Relaxed surfaces of IrSe2 (Pnma)

Miller indices refer to the conventional cell with roughly a = 20.9 Å, b = 3.7 Å, c = 5.9 Å. A slab's termination, or an adsorbate's site, needn't be the most stable one. Unless it was free, the lattice is the bulk crystal's, which may come from another functional.

A (410) slab (32 Ir and 64 Se atoms), relaxed in r2SCAN:
96
Lattice="5.9802 0 0 0 25.9541 0 0 0 25.2692" pbc="T T F"
Se 5.676 0.384 7.241
Se 4.208 3.524 7.21
Se 3.294 13.361 7.241
Se 4.763 16.501 7.21
Se 4.867 10.316 7.418
Se 4.103 23.293 7.418
Se 3.465 7.11 7.468
Se 5.505 20.087 7.468
Ir 3.567 1.315 8.026
Ir 2.719 11.158 8.043
Ir 5.404 14.292 8.026
Ir 0.271 24.135 8.043
Ir 5.569 8.108 8.226
Ir 3.401 21.086 8.226
Ir 2.649 4.962 8.33
Ir 0.341 17.94 8.33
Se 0.387 12.055 8.542
Se 2.603 25.032 8.542
Se 1.892 8.863 8.573
Se 1.098 21.84 8.573
Se 0.34 5.745 8.717
Se 2.65 18.722 8.717
Se 1.681 2.69 8.905
Se 1.309 15.667 8.905
Se 4.346 1.386 10.297
Se 4.624 14.363 10.297
Se 3.262 11.299 10.38
Se 5.708 24.276 10.38
Se 3.396 4.989 10.532
Se 4.859 8.189 10.477
Se 5.574 17.966 10.532
Se 4.111 21.166 10.477
Ir 5.524 12.119 10.933
Ir 3.446 25.096 10.933
Ir 2.632 8.977 10.994
Ir 0.358 21.954 10.994
Ir 5.592 5.957 11.171
Ir 3.378 18.934 11.171
Ir 2.568 2.819 11.3
Ir 0.422 15.796 11.3
Se 0.418 9.941 11.667
Se 2.572 22.918 11.667
Se 0.279 3.621 11.847
Se 1.851 6.742 11.751
Se 2.711 16.598 11.847
Se 1.139 19.719 11.751
Se 1.654 0.572 11.963
Se 1.336 13.549 11.963
Se 4.644 12.185 13.306
Se 4.326 25.162 13.306
Se 3.269 9.136 13.422
Se 5.701 22.113 13.422
Se 4.841 6.015 13.518
Se 4.129 18.992 13.518
Se 3.408 2.817 13.602
Se 5.562 15.794 13.602
Ir 5.558 9.938 13.969
Ir 3.412 22.915 13.969
Ir 2.602 6.8 14.098
Ir 0.388 19.777 14.098
Ir 2.534 0.638 14.337
Ir 5.622 3.78 14.275
Ir 0.456 13.615 14.337
Ir 3.348 16.757 14.275
Se 0.406 7.768 14.737
Se 2.584 20.745 14.737
Se 1.869 4.568 14.793
Se 1.121 17.545 14.793
Se 0.272 1.458 14.889
Se 2.718 14.435 14.889
Se 1.356 11.371 14.972
Se 1.634 24.348 14.972
Se 4.671 10.067 16.364
Se 4.299 23.044 16.364
Se 3.33 7.013 16.552
Se 5.641 19.99 16.552
Se 3.377 0.702 16.727
Se 4.882 3.894 16.696
Se 5.594 13.679 16.727
Se 4.088 16.871 16.696
Ir 5.639 7.795 16.939
Ir 3.331 20.772 16.939
Ir 2.579 4.649 17.043
Ir 0.411 17.626 17.043
Ir 5.709 1.6 17.226
Ir 0.577 11.442 17.243
Ir 3.261 14.577 17.226
Ir 2.414 24.419 17.243
Se 0.475 5.647 17.802
Se 2.515 18.624 17.802
Se 1.877 2.441 17.851
Se 1.113 15.418 17.851
Se 2.686 12.374 18.029
Se 0.304 25.351 18.029
Se 1.218 9.234 18.059
Se 1.773 22.211 18.059

A (101) slab (16 Ir and 32 Se atoms), relaxed in r2SCAN:
48
Lattice="3.762 0 0 0 21.9758 0 0 0 24.9954" pbc="T T F"
Se 0.94 21.19 6.938
Se 0.94 7.671 7.125
Ir 2.821 9.21 7.617
Se 0.94 10.828 7.596
Se 0.94 3.023 8.186
Se 2.821 13.774 8.276
Ir 2.821 20.529 8.341
Se 0.94 16.926 8.537
Ir 2.821 4.572 8.787
Se 0.94 6.127 9.198
Se 0.94 19.317 9.412
Ir 0.94 12.545 9.464
Ir 2.821 15.866 9.75
Se 2.821 9.016 9.924
Se 2.821 0.251 9.983
Ir 0.94 1.766 10.431
Se 2.821 11.513 10.664
Se 0.94 14.614 10.844
Se 2.821 3.366 10.867
Ir 0.94 7.901 11.037
Se 2.821 17.404 11.643
Ir 0.94 19.045 11.858
Se 2.821 6.617 12.099
Se 2.821 20.63 12.12
Se 0.94 1.52 12.897
Se 0.94 9.483 12.875
Ir 2.821 11.068 13.137
Se 0.94 12.709 13.353
Ir 2.821 0.236 13.959
Se 0.94 4.771 14.128
Se 2.821 15.498 14.151
Se 0.94 18.599 14.332
Ir 2.821 6.371 14.564
Se 0.94 7.885 15.012
Se 0.94 21.096 15.071
Ir 0.94 14.247 15.246
Ir 2.821 17.567 15.532
Se 2.821 10.796 15.583
Se 2.821 2.01 15.798
Ir 0.94 3.565 16.208
Se 2.821 13.186 16.458
Ir 0.94 9.584 16.654
Se 0.94 16.339 16.719
Se 2.821 5.113 16.809
Se 2.821 19.284 17.4
Ir 0.94 20.903 17.378
Se 2.821 0.466 17.87
Se 2.821 8.923 18.057

A (301) slab (24 Ir and 48 Se atoms), relaxed in r2SCAN:
72
Lattice="3.762 0 0 0 27.7315 0 0 0 27.9044" pbc="T T F"
Se 0.94 23.078 7.225
Se 0.94 10.266 7.62
Se 2.821 13.803 7.625
Ir 2.821 8.683 8.146
Se 0.94 7.021 8.258
Se 2.821 20.433 8.345
Se 0.94 3.427 8.63
Se 0.94 17.504 8.76
Ir 2.821 22.957 8.782
Ir 0.94 12.486 8.858
Se 2.821 0.675 9.074
Se 2.821 25.353 9.391
Ir 2.821 15.973 9.541
Ir 0.94 26.843 9.697
Ir 0.94 19.846 9.919
Se 0.94 14.563 10.003
Ir 2.821 2.961 10.213
Se 2.821 11.702 10.206
Se 0.94 22.306 10.312
Se 2.821 8.507 10.478
Ir 0.94 6.843 10.807
Se 2.821 5.272 11.024
Se 2.821 19.43 11.429
Se 0.94 2.365 11.69
Se 2.821 16.915 11.727
Se 0.94 27.484 11.955
Se 0.94 14.008 12.407
Ir 2.821 12.443 12.572
Se 0.94 10.797 12.837
Se 2.821 24.583 12.893
Se 0.94 7.545 13.165
Ir 0.94 16.378 13.245
Se 0.94 21.701 13.367
Ir 2.821 27.026 13.444
Se 2.821 4.651 13.618
Ir 2.821 20.108 13.875
Ir 0.94 3.105 14.03
Se 0.94 18.562 14.287
Se 2.821 1.512 14.537
Ir 0.94 23.919 14.46
Ir 2.821 6.835 14.659
Se 2.821 15.668 14.739
Se 0.94 26.361 15.012
Se 2.821 12.416 15.068
Ir 0.94 10.77 15.332
Se 2.821 9.204 15.498
Se 2.821 23.46 15.949
Se 0.94 6.298 16.177
Se 2.821 20.847 16.215
Se 0.94 3.782 16.476
Se 0.94 17.94 16.88
Ir 2.821 16.37 17.098
Se 0.94 14.706 17.426
Se 2.821 0.907 17.593
Se 0.94 11.511 17.698
Ir 0.94 20.252 17.692
Se 2.821 8.65 17.901
Ir 2.821 3.367 17.986
Ir 2.821 24.101 18.207
Ir 0.94 7.24 18.364
Se 0.94 25.591 18.514
Se 0.94 22.537 18.831
Ir 2.821 10.726 19.047
Ir 0.94 0.255 19.123
Se 2.821 5.709 19.145
Se 2.821 19.785 19.275
Se 0.94 2.779 19.559
Se 2.821 16.192 19.647
Ir 0.94 14.529 19.759
Se 0.94 9.41 20.279
Se 2.821 12.947 20.284
Se 2.821 0.135 20.679

A (100) slab (8 Ir and 16 Se atoms), relaxed in r2SCAN:
24
Lattice="3.762 0 0 0 5.9802 0 0 0 35.0848" pbc="T T F"
Se 2.821 2.305 7.096
Ir 0.94 2.56 8.66
Se 0.94 0.256 9.454
Se 2.821 3.35 9.962
Ir 2.821 5.601 11.06
Se 2.821 1.857 12.038
Se 0.94 4.862 12.483
Ir 0.94 2.615 13.438
Se 0.94 0.408 14.611
Se 2.821 3.271 14.964
Ir 2.821 5.546 15.93
Se 0.94 4.642 17.366
Se 2.821 1.338 17.719
Ir 0.94 0.434 19.155
Se 0.94 2.709 20.121
Se 2.821 5.572 20.474
Ir 2.821 3.365 21.647
Se 2.821 1.119 22.602
Se 0.94 4.123 23.047
Ir 0.94 0.379 24.024
Se 0.94 2.63 25.123
Se 2.821 5.724 25.631
Ir 2.821 3.42 26.425
Se 0.94 3.675 27.988

A (310) slab (32 Ir and 64 Se atoms), relaxed in r2SCAN:
96
Lattice="5.9802 0 0 0 23.9697 0 0 0 28.3719" pbc="T T F"
Se 5.645 5.602 7.278
Se 4.184 2.486 7.688
Ir 3.481 6.389 7.944
Ir 0.32 3.465 8.24
Se 5.554 23.347 8.171
Se 1.738 7.918 8.391
Se 4.782 19.826 8.354
Se 2.64 4.34 8.643
Ir 3.455 0.449 8.798
Se 3.276 16.734 8.755
Se 1.147 1.258 9.05
Se 4.842 13.74 9.292
Ir 0.377 21.355 9.312
Ir 5.394 17.733 9.437
Se 2.686 22.16 9.623
Se 3.405 10.608 9.708
Ir 2.694 14.646 9.816
Se 4.359 6.972 10.075
Se 0.363 15.582 10.214
Se 1.321 19.165 10.162
Ir 5.52 11.651 10.373
Se 5.748 3.917 10.542
Se 1.855 12.44 10.629
Ir 2.539 8.517 10.761
Se 4.15 0.848 11.027
Ir 3.482 4.789 10.995
Se 0.25 9.379 11.173
Ir 0.397 1.692 11.444
Se 5.603 21.673 11.494
Se 1.66 6.357 11.749
Se 4.625 18.095 11.684
Se 2.608 2.736 11.993
Ir 3.402 22.706 12.024
Se 3.241 15.069 12.121
Ir 0.439 19.615 12.519
Se 1.164 23.551 12.48
Se 4.832 11.996 12.602
Ir 5.51 15.94 12.582
Se 3.359 8.833 13.027
Ir 2.605 12.84 13.011
Se 2.731 20.472 12.974
Se 4.331 5.186 13.315
Se 1.339 17.461 13.442
Ir 5.565 9.87 13.572
Se 0.395 13.868 13.57
Se 5.727 2.161 13.834
Se 1.835 10.702 14.019
Ir 2.541 6.771 14.088
Ir 3.439 3.028 14.284
Se 4.145 23.067 14.353
Se 0.254 7.638 14.537
Se 5.585 19.901 14.802
Ir 0.415 23.899 14.8
Se 4.642 16.308 14.93
Se 1.649 4.614 15.057
Se 2.621 0.966 15.345
Se 3.249 13.297 15.398
Ir 3.375 20.929 15.361
Ir 0.47 17.829 15.79
Se 1.148 21.773 15.77
Se 4.816 10.218 15.892
Ir 5.541 14.155 15.853
Ir 2.578 11.063 16.348
Se 2.739 18.7 16.251
Se 3.372 7.064 16.379
Se 4.321 3.442 16.623
Se 1.355 15.675 16.688
Ir 5.583 8.108 16.928
Se 0.377 12.096 16.877
Se 5.73 0.421 17.199
Se 1.831 8.952 17.345
Ir 2.498 5.01 17.377
Ir 3.441 1.282 17.611
Se 4.125 21.329 17.743
Se 0.233 5.883 17.83
Ir 0.46 22.119 17.999
Se 4.659 14.604 18.21
Se 5.617 18.187 18.158
Se 1.622 2.827 18.297
Ir 3.286 19.123 18.556
Se 3.294 11.609 18.749
Se 2.575 23.161 18.664
Ir 0.587 16.037 18.935
Ir 5.603 12.414 19.06
Se 1.138 20.03 19.08
Se 4.833 8.541 19.322
Ir 2.525 9.351 19.574
Se 2.704 17.035 19.616
Se 3.341 5.46 19.729
Se 4.242 1.881 19.981
Se 1.198 13.943 20.018
Ir 5.66 6.335 20.132
Se 0.426 10.422 20.201
Ir 2.499 3.411 20.428
Se 1.797 7.313 20.683
Se 0.335 4.198 21.093

A (212) slab (40 Ir and 80 Se atoms), relaxed in r2SCAN:
120
Lattice="9.611 0 0 -3.721 21.6585 0 0 0 27.601" pbc="T T F"
Se 5.571 17.97 7.197
Se -0.556 13 7.387
Se -1.289 20.309 7.734
Se 1.86 15.044 7.803
Ir 3.839 16.534 7.793
Se -1.027 16.746 8.209
Ir -2.265 14.305 8.396
Se 2.752 12.822 8.487
Se -1.26 9.833 8.835
Ir 0.682 11.45 8.812
Se 5.214 15.237 9.093
Ir -2.578 18.596 9.079
Se 6.088 12.26 9.333
Ir 3.036 0.147 9.416
Se 2.568 17.738 9.418
Se 5.104 3.981 9.532
Se 1.805 9.427 9.458
Se 5.073 20.072 9.82
Ir 0.833 15.999 9.874
Se 1.25 1.458 9.983
Se 7.552 6.443 10.005
Ir -0.092 7.965 9.97
Se -1.044 14.577 10.304
Ir 4.173 13.514 10.458
Se 8.458 4.124 10.617
Ir 3.382 5.155 10.594
Se 6.059 17.073 10.685
Se -0.185 12.247 10.83
Se -1.424 20.011 10.829
Ir 6.522 2.644 10.998
Ir 7.429 10.866 10.962
Se 4.685 0.885 11.119
Se 1.299 6.312 11.059
Se 5.448 9.316 11.068
Se 2.276 14.789 11.352
Ir 4.085 18.31 11.382
Ir -3.364 21.445 11.572
Se 2.237 3.347 11.682
Se 3.081 11.647 11.718
Se -0.253 17.209 11.804
Se -1.003 8.916 11.98
Ir 6.667 7.372 12.103
Ir -2.138 15.586 12.192
Se 2.069 19.593 12.19
Se 7.944 1.021 12.301
Se 4.676 5.999 12.321
Se 5.553 14.051 12.408
Ir 0.287 4.605 12.556
Ir 1.233 13.028 12.74
Se 3.189 16.598 12.939
Se 5.586 3.556 12.97
Se 6.503 11.741 13.072
Se 5.276 19.667 13.092
Ir 3.672 2.03 13.186
Ir 4.521 10.312 13.215
Se 2.521 8.739 13.335
Se 1.812 0.375 13.471
Se 8.07 5.964 13.579
Se -0.705 14.283 13.668
Ir 1.199 17.766 13.733
Se 8.923 2.822 13.933
Ir 3.298 20.997 13.868
Se 0.148 11.141 14.022
Se 6.406 16.73 14.13
Se 5.696 8.366 14.266
Ir 3.697 6.793 14.385
Ir 4.546 15.075 14.415
Se 1.715 5.364 14.529
Se -0.779 19.096 14.509
Se 2.632 13.549 14.631
Se 5.029 0.507 14.662
Ir 6.985 4.077 14.861
Ir -1.68 12.5 15.045
Se 2.665 3.054 15.193
Se 3.542 11.106 15.28
Se 0.274 16.084 15.3
Ir 0.744 1.519 15.409
Se 2.428 19.171 15.411
Ir 1.551 9.733 15.498
Se -0.39 8.189 15.621
Se 4.75 21.554 15.797
Se 5.137 5.457 15.883
Se 5.981 13.758 15.919
Ir -1.75 17.318 16.029
Se 5.942 2.316 16.249
Ir 0.412 20.453 16.219
Se 2.77 7.789 16.533
Se 6.919 10.793 16.542
Se 3.533 16.22 16.482
Ir 0.788 6.239 16.639
Ir 1.696 14.461 16.603
Se 8.403 4.858 16.771
Se 5.921 18.752 16.772
Se 2.158 0.031 16.916
Ir 4.836 11.95 17.007
Se -0.24 12.981 16.984
Ir 4.045 3.591 17.143
Se -0.349 2.528 17.297
Ir -1.301 9.14 17.631
Se 0.666 10.661 17.596
Se -2.643 15.647 17.618
Ir 7.384 1.106 17.727
Se -0.576 18.692 17.781
Se 6.413 7.678 18.143
Se 3.114 13.124 18.069
Ir 5.182 16.958 18.185
Se 1.929 21.025 18.183
Se 2.13 4.845 18.268
Se 3.004 1.868 18.508
Ir -2.536 20.167 18.522
Ir 7.536 5.655 18.789
Se -0.133 7.272 18.766
Se 5.465 4.283 19.114
Ir 0.872 2.8 19.205
Se 9.245 0.358 19.392
Ir 4.379 0.571 19.808
Se 6.358 2.061 19.798
Se 5.786 18.454 19.867
Se 8.774 4.105 20.214
Se -1.074 20.794 20.404

A (510) slab (32 Ir and 64 Se atoms), relaxed in r2SCAN:
96
Lattice="5.9802 0 0 0 28.3017 0 0 0 25.8829" pbc="T T F"
Se 5.571 0.214 7.253
Se 4.153 3.471 7.492
Se 5.702 6.527 7.633
Se 4.209 9.644 7.947
Ir 0.483 26.404 7.937
Ir 3.451 1.206 8.064
Se 0.937 24.054 8.07
Ir 0.318 4.256 8.21
Se 2.791 27.068 8.212
Se 1.154 1.929 8.473
Ir 3.589 7.355 8.517
Se 3.458 13.16 8.608
Se 2.638 5.082 8.79
Se 4.837 16.338 8.889
Se 3.227 19.394 9.108
Ir 2.652 10.934 9.233
Se 4.605 22.488 9.438
Se 1.693 8.609 9.546
Ir 5.564 14.063 9.472
Ir 2.694 17.102 9.617
Se 0.341 11.663 9.713
Se 1.882 14.772 9.909
Ir 5.338 20.257 9.957
Se 5.549 26.078 10.034
Se 0.359 17.956 10.168
Se 4.141 1.002 10.299
Se 5.733 4.114 10.542
Ir 0.394 23.844 10.548
Ir 3.386 27.002 10.714
Se 4.358 7.161 10.787
Ir 0.381 1.735 10.886
Se 1.29 21.509 10.917
Se 2.699 24.584 11.105
Ir 3.463 4.856 11.17
Se 3.405 10.706 11.421
Se 1.137 27.724 11.372
Se 2.588 2.612 11.658
Se 4.859 13.894 11.723
Ir 2.572 8.463 11.94
Se 3.257 16.991 11.955
Ir 5.601 11.599 12.177
Se 4.601 20.042 12.242
Se 1.657 6.155 12.34
Ir 2.628 14.619 12.335
Se 0.28 9.199 12.571
Ir 5.534 17.764 12.556
Se 1.863 12.318 12.829
Se 5.561 23.575 12.811
Se 0.419 15.526 13.072
Se 4.117 26.784 13.054
Se 5.7 1.6 13.312
Ir 0.446 21.338 13.327
Se 4.323 4.645 13.543
Ir 3.352 24.483 13.548
Se 1.379 19.059 13.641
Ir 0.379 27.503 13.706
Ir 3.408 2.337 13.943
Se 2.724 22.11 13.928
Se 3.392 8.188 14.225
Se 1.121 25.207 14.16
Se 2.575 0.094 14.462
Se 4.843 11.378 14.511
Ir 2.517 5.944 14.713
Se 3.282 14.517 14.778
Ir 5.599 9.065 14.997
Se 4.691 17.593 14.966
Se 1.622 3.639 15.096
Ir 2.594 12.1 15.169
Se 0.247 6.686 15.341
Ir 5.586 15.257 15.335
Se 1.839 9.798 15.584
Se 5.621 21.146 15.714
Se 0.431 13.023 15.849
Ir 0.642 18.844 15.926
Se 4.098 24.329 15.974
Se 5.64 27.438 16.17
Se 4.287 2.191 16.337
Ir 3.286 21.999 16.266
Se 1.375 16.614 16.445
Ir 0.416 25.039 16.411
Ir 3.329 28.167 16.65
Se 2.753 19.707 16.775
Se 1.143 22.763 16.994
Se 3.342 5.718 17.093
Se 2.522 25.941 17.275
Ir 2.391 3.445 17.366
Se 4.826 8.871 17.409
Ir 5.662 6.543 17.673
Se 3.19 12.034 17.671
Ir 2.53 9.594 17.818
Se 5.043 15.048 17.813
Se 1.772 1.156 17.936
Ir 5.497 12.697 17.946
Se 0.278 4.273 18.249
Se 1.827 7.329 18.391
Se 0.409 10.586 18.63

A (201) slab (16 Ir and 32 Se atoms), relaxed in r2SCAN with the first 15 atoms held:
48
Lattice="3.762 0 0 0 24.2946 0 0 0 25.543" pbc="T T F"
Ir 2.821 18.174 10.916
Ir 0.94 14.953 11.787
Ir 0.94 21.796 12.219
Se 2.821 23.387 12.174
Se 0.94 2.018 12.365
Se 0.94 17.388 12.421
Se 2.821 20.14 12.421
Se 0.94 5.396 12.696
Ir 2.821 7.091 12.798
Se 0.94 8.657 12.894
Se 2.821 11.644 12.888
Se 2.821 14.228 13.178
Ir 2.821 0.991 13.68
Ir 0.94 10.785 14.228
Se 0.94 21.843 14.731
Se 0.94 22.944 7.014
Se 0.94 2.596 7.443
Se 0.94 5.884 7.526
Ir 2.821 4.266 7.722
Se 2.821 9.217 8.098
Ir 2.821 22.546 8.511
Ir 0.94 7.838 9.144
Se 0.94 18.879 9.489
Se 2.821 0.256 9.755
Se 0.94 21.51 9.785
Ir 0.94 1.855 9.884
Se 2.821 3.545 9.942
Se 0.94 12.871 10.223
Se 2.821 6.832 10.348
Se 2.821 15.744 10.268
Se 0.94 9.712 10.633
Ir 2.821 11.226 10.566
Se 0.94 0.146 14.975
Se 2.821 3.156 15.03
Ir 0.94 4.77 15.038
Se 2.821 6.405 15.262
Ir 2.821 14.369 15.512
Se 2.821 18.785 15.454
Se 2.821 9.998 15.673
Se 0.94 12.734 15.816
Se 0.94 15.784 16.016
Ir 2.821 21.181 16.168
Ir 0.94 17.988 16.978
Ir 0.94 0.54 17.249
Se 2.821 2.168 17.386
Se 2.821 23.274 17.596
Se 0.94 20.426 17.661
Se 2.821 17.774 18.509
